Relaxed point defects in Cu2MoO4 (Fddd)

Each is one defect in a periodic cell, named by the atoms that it adds and removes. Nearby atoms may have rearranged, and its site needn't be the most stable one. Unless it was free, the lattice is the bulk crystal's, which may come from another functional.

P in place of one Mo atom (Cu20Mo9O40P, charge -1), loosely relaxed in r2SCAN:
70
Lattice="0 0 9.9495 -8.9169 -4.63 4.9747 4.4584 -9.26 4.9747" pbc="T T T"
O -2.27 -2.323 2.177
Cu -1.021 -0.99 2.225
Cu 1.045 -3.393 2.561
O -0.074 -6.742 4.816
O -2.165 -4.853 4.811
Cu -3.459 -3.583 4.894
Cu -0.986 -1.135 4.958
O 0.241 -2.498 5.066
Cu -5.734 -5.695 5.24
O -6.968 -4.341 5.272
Mo -3.427 -8.092 6.223
Mo 1.2 -3.462 6.224
O -4.381 -9.147 7.289
O -2.353 -7.118 7.256
O 0.122 -4.429 7.261
Cu -1.129 -5.761 7.364
Cu 1.134 -8.153 7.513
Cu -3.345 -3.451 7.507
O -0.117 -9.456 7.612
O -6.566 -6.773 7.64
O -4.526 -4.811 7.644
O -2.105 -2.138 7.606
O -0.087 -0.203 7.601
O 2.303 -6.781 7.651
Mo -1.139 -10.434 8.686
Mo -5.563 -5.774 8.712
Mo -1.093 -1.163 8.691
O -0.14 -11.438 9.755
O -2.096 -9.399 9.763
O -4.591 -6.792 9.794
O -6.529 -4.772 9.801
O -0.133 -2.202 9.763
Cu -3.368 -8.122 9.89
Cu 1.121 -3.499 9.891
Cu -1.1 -5.766 10.024
O 2.17 -9.122 10.134
O 0.145 -7.1 10.142
O -2.371 -4.457 10.139
O -4.393 -2.431 10.129
Cu -5.418 -10.495 10.221
O -4.185 -11.849 10.256
O -6.667 -9.161 10.251
P -3.344 -12.726 11.209
Mo 1.107 -8.169 11.19
Mo -3.331 -3.385 11.186
O 0.048 -9.236 12.132
O -4.21 -13.564 12.18
O -2.47 -11.889 12.172
Cu -1.212 -10.56 12.175
O -6.757 -7.036 12.26
O 2.054 -7.2 12.354
O -4.277 -4.35 12.357
Cu -3.255 -8.206 12.504
Cu -5.559 -5.661 12.453
O -4.575 -9.443 12.624
O -2.059 -6.845 12.609
O -0.163 -4.743 12.616
Mo -5.573 -10.451 13.692
Mo -1.114 -5.796 13.684
Cu -3.353 -12.757 14.73
O 2.36 -9.418 14.728
O -4.609 -11.455 14.78
O -6.552 -9.44 14.778
Cu 1.204 -8.026 14.849
Cu -1.222 -10.403 14.903
O -2.467 -9.057 15.015
O -4.484 -7.029 15.226
Cu -5.599 -10.502 17.437
Cu -3.334 -12.756 17.549
O -2.145 -11.397 17.547
